Relaxed crystal structures

HfTiSn2O6 (R3), relaxed in r2SCAN:
{"group": "R3", "cell": {"a": 5.233, "c": 21.524}, "sites": [["Sn", "3a", 0, 0, 0.105], ["Sn", "3a", 0, 0, 0.9009], ["Hf", "3a", 0, 0, 0.3358], ["Ti", "3a", 0, 0, 0.6703], ["O", "9b", 0.3564, 0.0144, 0.0534], ["O", "9b", 0.9843, 0.6433, 0.9528]]}

HfTiSn2O6 (R3m), relaxed in r2SCAN:
{"group": "R3m", "cell": {"a": 5.722, "c": 14.211}, "sites": [["Hf", "3a", 0, 0, 0], ["Ti", "3a", 0, 0, 0.4999], ["Sn", "3a", 0, 0, 0.2206], ["Sn", "3a", 0, 0, 0.7165], ["O", "9b", 0.1536, 0.8464, 0.6039], ["O", "9b", 0.1618, 0.8382, 0.1092]]}

HfTiSn2O6 (R-3), relaxed in r2SCAN:
{"group": "R-3", "cell": {"a": 5.771, "c": 13.635}, "sites": [["Ti", "3a", 0, 0, 0], ["Hf", "3b", 0, 0, 0.5], ["Sn", "6c", 0, 0, 0.221], ["O", "18f", 0.1111, 0.3059, 0.0901]]}

BiHfTi2O8 (P-42m), relaxed in r2SCAN:
{"group": "P-42m", "cell": {"a": 5.56, "c": 10.436}, "sites": [["Bi", "1a", 0, 0, 0], ["Bi", "1d", 0.5, 0.5, 0], ["Ti", "4n", 0.252, 0.252, 0.2627], ["Hf", "2f", 0.5, 0, 0.5], ["O", "2g", 0, 0, 0.223], ["O", "2h", 0.5, 0.5, 0.2307], ["O", "4n", 0.24, 0.24, 0.0713], ["O", "4n", 0.2478, 0.2478, 0.4497], ["O", "4m", 0, 0.5, 0.296]]}

Ba2HfTiO6 (P4/mmm), relaxed in r2SCAN:
{"group": "P4/mmm", "cell": {"a": 4.103, "c": 8.135}, "sites": [["Ti", "1a", 0, 0, 0], ["Hf", "1b", 0, 0, 0.5], ["Ba", "2h", 0.5, 0.5, 0.2404], ["O", "2f", 0, 0.5, 0], ["O", "2e", 0, 0.5, 0.5], ["O", "2g", 0, 0, 0.2395]]}

HfTiMoO7 (Cmcm), relaxed in r2SCAN:
{"group": "Cmcm", "cell": {"a": 3.83, "b": 34.845, "c": 3.814}, "sites": [["Ti", "4c", 0, 0.0337, 0.25], ["Hf", "4c", 0, 0.6073, 0.25], ["Mo", "4c", 0, 0.3113, 0.25], ["O", "4c", 0, 0.9773, 0.25], ["O", "4c", 0, 0.0906, 0.25], ["O", "4c", 0, 0.5458, 0.25], ["O", "4c", 0, 0.674, 0.25], ["O", "4c", 0, 0.3754, 0.25], ["O", "4c", 0, 0.2634, 0.25], ["O", "4c", 0, 0.817, 0.25]]}

Hf2Ti2V2O13 (Cmm2), relaxed in r2SCAN:
{"group": "Cmm2", "cell": {"a": 3.791, "b": 31.551, "c": 3.98}, "sites": [["V", "4e", 0, 0.0549, 0.09], ["Ti", "4e", 0, 0.3734, -0.0697], ["Hf", "4e", 0, 0.2948, 0.4706], ["O", "2a", 0, 0, -0.0087], ["O", "4e", 0, 0.0552, 0.4872], ["O", "4e", 0, 0.4353, 0.0061], ["O", "4e", 0, 0.1154, -0.0173], ["O", "4e", 0, 0.3113, -0.0278], ["O", "4e", 0, 0.3617, 0.4803], ["O", "4e", 0, 0.2251, 0.472]]}

SrHfTi2O7 (I-4m2), relaxed in r2SCAN:
{"group": "I-4m2", "cell": {"a": 3.905, "c": 17.674}, "sites": [["Hf", "2a", 0, 0, 0], ["Ti", "4f", 0, 0.5, 0.1403], ["Sr", "2d", 0, 0.5, 0.75], ["O", "2c", 0, 0.5, 0.25], ["O", "4e", 0, 0, 0.1243], ["O", "4e", 0, 0, 0.3484], ["O", "4f", 0, 0.5, 0.0286]]}

HfTi2SnO7 (Cm), relaxed in r2SCAN:
{"group": "Im", "cell": {"a": 4.038, "b": 3.901, "c": 17.528, "beta": 91.51}, "sites": [["Hf", "2a", 0.99, 0, 0], ["Ti", "2a", 0.3859, 0, 0.6383], ["Ti", "2a", 0.435, 0, 0.8618], ["Sn", "2a", 0.3278, 0, 0.2485], ["O", "2a", 0.5058, 0, 0.7485], ["O", "2a", -0.0285, 0, 0.1246], ["O", "2a", -0.0144, 0, 0.878], ["O", "2a", -0.0071, 0, 0.349], ["O", "2a", -0.0366, 0, 0.6424], ["O", "2a", 0.458, 0, 0.5266], ["O", "2a", 0.4827, 0, 0.9719]]}
